Relaxed crystal structures

RbCr4O8 (I4/m), relaxed in PBE:
{"group": "I4/m", "cell": {"a": 9.883, "c": 2.974}, "sites": [["Rb", "2a", 0, 0, 0], ["Cr", "8h", 0.1531, 0.3376, 0], ["O", "8h", 0.0394, 0.663, 0], ["O", "8h", 0.2948, 0.6558, 0]]}

RbEuO2 (R-3m), relaxed in PBE:
{"group": "R-3m", "cell": {"a": 3.605, "c": 19.639}, "sites": [["Rb", "3a", 0, 0, 0], ["Eu", "3b", 0, 0, 0.5], ["O", "6c", 0, 0, 0.226]]}

RbGdTiO4 (P4/nmm), relaxed in PBE:
{"group": "P4/nmm", "origin": 2, "cell": {"a": 3.873, "c": 13.681}, "sites": [["Gd", "2c", 0.25, 0.25, 0.0981], ["Rb", "2c", 0.25, 0.25, 0.4006], ["Ti", "2c", 0.25, 0.25, 0.7645], ["O", "2c", 0.25, 0.25, 0.9384], ["O", "2c", 0.25, 0.25, 0.6357], ["O", "4f", 0.75, 0.25, 0.2067]]}

RbGd2MnO5 (P4/mbm), relaxed in PBE:
{"group": "P4/mbm", "cell": {"a": 6.667, "c": 5.768}, "sites": [["Rb", "2a", 0, 0, 0], ["Gd", "4h", 0.1803, 0.6803, 0.5], ["Mn", "2d", 0, 0.5, 0], ["O", "2b", 0, 0, 0.5], ["O", "8k", 0.3672, 0.8672, 0.2445]]}

RbGd2CuO5 (P4/mbm), relaxed in PBE:
{"group": "P4/mbm", "cell": {"a": 6.663, "c": 5.689}, "sites": [["Rb", "2a", 0, 0, 0], ["Gd", "4h", 0.1781, 0.6781, 0.5], ["Cu", "2d", 0, 0.5, 0], ["O", "2b", 0, 0, 0.5], ["O", "8k", 0.3705, 0.8705, 0.247]]}

RbGd2AuO5 (P4/mbm), relaxed in PBE:
{"group": "P4/mbm", "cell": {"a": 6.723, "c": 5.971}, "sites": [["Rb", "2a", 0, 0, 0], ["Gd", "4h", 0.1793, 0.6793, 0.5], ["Au", "2d", 0, 0.5, 0], ["O", "2b", 0, 0, 0.5], ["O", "8k", 0.3665, 0.8665, 0.2606]]}

RbGd3Cu2O6 (R-3m), relaxed in PBE:
{"group": "R-3m", "cell": {"a": 3.611, "c": 54.013}, "sites": [["Rb", "3a", 0, 0, 0], ["Gd", "3b", 0, 0, 0.5], ["Gd", "6c", 0, 0, 0.7273], ["Cu", "6c", 0, 0, 0.1136], ["O", "6c", 0, 0, 0.3725], ["O", "6c", 0, 0, 0.0798], ["O", "6c", 0, 0, 0.1473]]}

Rb2Gd2Ti3O10 (I4/mmm), relaxed in PBE:
{"group": "I4/mmm", "cell": {"a": 3.891, "c": 30.733}, "sites": [["Ti", "2a", 0, 0, 0], ["Ti", "4e", 0, 0, 0.1325], ["Gd", "4e", 0, 0, 0.4306], ["Rb", "4e", 0, 0, 0.294], ["O", "4c", 0, 0.5, 0], ["O", "4e", 0, 0, 0.062], ["O", "8g", 0, 0.5, 0.1192], ["O", "4e", 0, 0, 0.19]]}

RbEu2O(BO3) (C2/c), relaxed in PBE:
{"group": "C2/c", "cell": {"a": 13.029, "b": 7.311, "c": 6.498, "beta": 124.24}, "sites": [["Rb", "4e", 0, 0.84, 0.25], ["Eu", "8f", 0.2064, 0.446, 0.2575], ["B", "4e", 0, 0.2729, 0.25], ["O", "4c", 0.25, 0.25, 0], ["O", "4e", 0, 0.463, 0.25], ["O", "8f", 0.1124, 0.1824, 0.3418]]}

RbGdO2 (Fd-3m), relaxed in PBE:
{"group": "Fd-3m", "origin": 2, "cell": {"a": 10.426}, "sites": [["Rb", "16c", 0, 0, 0], ["Gd", "16d", 0.5, 0.5, 0.5], ["O", "32e", 0.2726, 0.2726, 0.2726]]}

Rb3Tl2Gd3O8 (R3m), relaxed in PBE:
{"group": "R3m", "cell": {"a": 7.133, "c": 19.951}, "sites": [["Tl", "3a", 0, 0, 0.018], ["Rb", "9b", 0.5014, 0.4986, -0.007], ["Tl", "3a", 0, 0, 0.4936], ["Gd", "9b", 0.4986, 0.5014, 0.4961], ["O", "3a", 0, 0, 0.2191], ["O", "3a", 0, 0, 0.7718], ["O", "9b", 0.4967, 0.5033, 0.2167], ["O", "9b", 0.4911, 0.5089, 0.7638]]}

RbLiGd2O4 (Cmcm), relaxed in PBE:
{"group": "Cmcm", "cell": {"a": 3.537, "b": 11.91, "c": 11.79}, "sites": [["Rb", "4c", 0, 0.4017, 0.25], ["Li", "4c", 0, 0.6811, 0.25], ["Gd", "8f", 0, 0.1342, 0.0582], ["O", "4c", 0, 0.1024, 0.25], ["O", "8f", 0, 0.7495, 0.1003], ["O", "4b", 0, 0.5, 0]]}

RbNaGd2O4 (Cmcm), relaxed in PBE:
{"group": "Cmcm", "cell": {"a": 3.612, "b": 11.883, "c": 12.522}, "sites": [["Rb", "4c", 0, 0.4155, 0.25], ["Na", "4c", 0, 0.6973, 0.25], ["Gd", "8f", 0, 0.1344, 0.0569], ["O", "4c", 0, 0.0947, 0.25], ["O", "8f", 0, 0.7518, 0.0872], ["O", "4b", 0, 0.5, 0]]}

Rb3Sr2Gd3O8 (R-3m), relaxed in PBE:
{"group": "R-3m", "cell": {"a": 7.237, "c": 18.83}, "sites": [["Sr", "3a", 0, 0, 0], ["Rb", "9e", 0.5, 0, 0], ["Sr", "3b", 0, 0, 0.5], ["Gd", "9d", 0.5, 0, 0.5], ["O", "6c", 0, 0, 0.227], ["O", "18h", 0.5148, 0.4852, 0.234]]}
